Relaxed structures: Al3Sc(111) on Ti-ended Ti3SiC2(0001) (312 MAX structure)

The metal film is strained to fit the substrate, and the learned potential PET-MAD placed it. DFT then relaxed the substrate's upper half and the film's two nearest planes, with the rest of the film rigid.

The substrate's slab alone (52 C, 26 Si and 78 Ti atoms), relaxed in r2SCAN+rVV10:
156
Lattice="7.6538 7.9541 0 -10.7154 2.6514 0 0 0 36.4806" pbc="T T F"
Si -7.655 2.65 5.5
Si -4.594 2.65 5.5
Si -1.532 2.65 5.5
Si 1.529 2.65 5.5
Si -6.125 5.301 5.5
Si -3.063 5.301 5.5
Si -0.002 5.301 5.5
Si 3.06 5.301 5.5
Si -4.594 7.952 5.5
Si -1.532 7.952 5.5
Si 1.529 7.952 5.5
Si 4.591 7.952 5.5
Si 7.652 7.952 5.5
Ti -1.531 0.884 7.644
Ti -9.185 3.535 7.644
Ti -6.123 3.535 7.644
Ti -3.062 3.535 7.644
Ti 0 3.535 7.644
Ti 3.061 3.535 7.644
Ti -4.593 6.186 7.644
Ti -1.531 6.186 7.644
Ti 1.531 6.186 7.644
Ti 4.592 6.186 7.644
Ti -3.062 8.838 7.644
Ti 0 8.838 7.644
Ti 3.061 8.838 7.644
C -6.123 1.767 8.748
C -3.062 1.767 8.748
C 0 1.767 8.748
C -7.654 4.419 8.748
C -4.592 4.419 8.748
C -1.531 4.419 8.748
C 1.531 4.419 8.748
C -6.123 7.07 8.748
C -3.062 7.07 8.748
C 0 7.07 8.748
C 3.061 7.07 8.748
C 6.123 7.07 8.748
C -1.531 9.721 8.748
Ti 0 0 10.032
Ti -7.654 2.651 10.032
Ti -4.592 2.651 10.032
Ti -1.531 2.651 10.032
Ti 1.531 2.651 10.032
Ti -6.123 5.303 10.032
Ti -3.061 5.303 10.032
Ti 0 5.303 10.032
Ti 3.062 5.303 10.032
Ti -4.592 7.954 10.032
Ti -1.531 7.954 10.032
Ti 1.531 7.954 10.032
Ti 4.592 7.954 10.032
C -1.531 0.884 11.312
C -9.185 3.535 11.312
C -6.123 3.535 11.312
C -3.062 3.535 11.312
C 0 3.535 11.312
C 3.061 3.535 11.312
C -4.592 6.186 11.312
C -1.531 6.186 11.312
C 1.531 6.186 11.312
C 4.592 6.186 11.312
C -3.062 8.838 11.312
C 0 8.838 11.312
C 3.061 8.838 11.312
Ti -6.123 1.768 12.421
Ti -3.062 1.768 12.421
Ti 0 1.768 12.421
Ti -7.654 4.419 12.421
Ti -4.592 4.419 12.421
Ti -1.531 4.419 12.421
Ti 1.531 4.419 12.421
Ti -6.123 7.07 12.421
Ti -3.062 7.07 12.421
Ti 0 7.07 12.421
Ti 3.062 7.07 12.421
Ti 6.123 7.07 12.421
Ti -1.531 9.722 12.421
Si 0 0 14.446
Si -7.654 2.651 14.446
Si -4.592 2.651 14.446
Si -1.531 2.651 14.446
Si 1.531 2.651 14.446
Si -6.123 5.303 14.446
Si -3.062 5.303 14.446
Si 0 5.303 14.446
Si 3.062 5.303 14.446
Si -4.592 7.954 14.446
Si -1.531 7.954 14.446
Si 1.531 7.954 14.446
Si 4.592 7.954 14.446
Ti -6.123 1.767 16.487
Ti -3.061 1.767 16.487
Ti 0 1.767 16.487
Ti -7.654 4.418 16.487
Ti -4.592 4.418 16.487
Ti -1.531 4.418 16.487
Ti 1.531 4.418 16.487
Ti -6.123 7.07 16.487
Ti -3.061 7.07 16.487
Ti 0 7.07 16.487
Ti 3.062 7.07 16.487
Ti 6.123 7.07 16.487
Ti -1.531 9.721 16.487
C -1.53 0.883 17.59
C -9.184 3.534 17.59
C -6.123 3.534 17.59
C -3.061 3.534 17.59
C 0 3.534 17.59
C 3.062 3.534 17.59
C -4.592 6.186 17.59
C -1.53 6.186 17.59
C 1.531 6.186 17.59
C 4.593 6.186 17.59
C -3.061 8.837 17.59
C 0 8.837 17.59
C 3.062 8.837 17.59
Ti -10.715 2.651 18.853
Ti -7.653 2.651 18.853
Ti -4.592 2.651 18.853
Ti -1.53 2.651 18.853
Ti 1.532 2.651 18.853
Ti -6.122 5.302 18.853
Ti -3.061 5.302 18.853
Ti 0.001 5.302 18.853
Ti 3.062 5.302 18.853
Ti -4.592 7.953 18.853
Ti -1.53 7.953 18.853
Ti 1.532 7.953 18.853
Ti 4.593 7.953 18.853
C -6.122 1.767 20.187
C -3.061 1.767 20.187
C 0.001 1.767 20.187
C -7.653 4.418 20.187
C -4.591 4.418 20.187
C -1.53 4.418 20.187
C 1.532 4.418 20.187
C -6.122 7.069 20.187
C -3.061 7.069 20.187
C 0.001 7.069 20.187
C 3.063 7.069 20.187
C 6.124 7.069 20.187
C -1.53 9.721 20.187
Ti -1.53 0.883 21.218
Ti -9.184 3.534 21.218
Ti -6.122 3.534 21.218
Ti -3.06 3.534 21.218
Ti 0.001 3.534 21.218
Ti 3.063 3.534 21.218
Ti -4.591 6.186 21.218
Ti -1.53 6.186 21.218
Ti 1.532 6.186 21.218
Ti 4.593 6.186 21.218
Ti -3.06 8.837 21.218
Ti 0.001 8.837 21.218
Ti 3.063 8.837 21.218

The strained film alone (48 Al and 16 Sc atoms), relaxed in r2SCAN+rVV10:
64
Lattice="7.6538 7.9541 0 -10.7154 2.6514 0 0 0 36.4806" pbc="T T F"
Al -1.57 1.419 23.25
Al -4.264 2.085 23.251
Al -6.928 2.745 23.25
Al -9.622 3.411 23.251
Al -2.339 4.085 23.251
Al -7.697 5.411 23.251
Al 2.257 5.396 23.25
Al -0.437 6.062 23.251
Al -3.101 6.722 23.25
Al -5.795 7.388 23.251
Al 1.488 8.062 23.251
Al -3.87 9.388 23.251
Sc 0.337 3.413 23.479
Sc -5.02 4.739 23.479
Sc 4.164 7.39 23.479
Sc -1.193 8.716 23.479
Al -0.051 1.842 25.772
Sc -2.724 2.529 25.828
Al -5.409 3.168 25.772
Sc -8.082 3.855 25.828
Al 1.891 3.862 25.772
Al -0.828 4.534 25.772
Al -3.466 5.187 25.772
Al 3.776 5.819 25.772
Al -6.186 5.86 25.772
Sc 1.103 6.506 25.828
Al -1.582 7.145 25.772
Sc -4.255 7.832 25.828
Al 5.718 7.839 25.772
Al 2.999 8.512 25.772
Al 0.36 9.165 25.772
Al -2.359 9.837 25.772
Sc -0.429 0.321 28.201
Al -3.108 0.983 28.201
Sc -5.787 1.646 28.201
Al -8.466 2.309 28.201
Al 1.484 2.309 28.201
Al -1.194 2.972 28.201
Al -3.873 3.635 28.201
Al -6.552 4.298 28.201
Sc 3.398 4.298 28.201
Al 0.719 4.96 28.201
Sc -1.96 5.623 28.201
Al -4.639 6.286 28.201
Al 5.311 6.286 28.201
Al 2.633 6.949 28.201
Al -0.046 7.612 28.201
Al -2.725 8.275 28.201
Al -1.577 1.425 30.556
Al -4.256 2.088 30.556
Al -6.935 2.751 30.556
Al -9.614 3.414 30.556
Sc 0.336 3.414 30.556
Al -2.343 4.077 30.556
Sc -5.021 4.74 30.556
Al -7.7 5.402 30.556
Al 2.25 5.402 30.556
Al -0.429 6.065 30.556
Al -3.108 6.728 30.556
Al -5.787 7.391 30.556
Sc 4.163 7.391 30.556
Al 1.484 8.054 30.556
Sc -1.194 8.717 30.556
Al -3.873 9.379 30.556
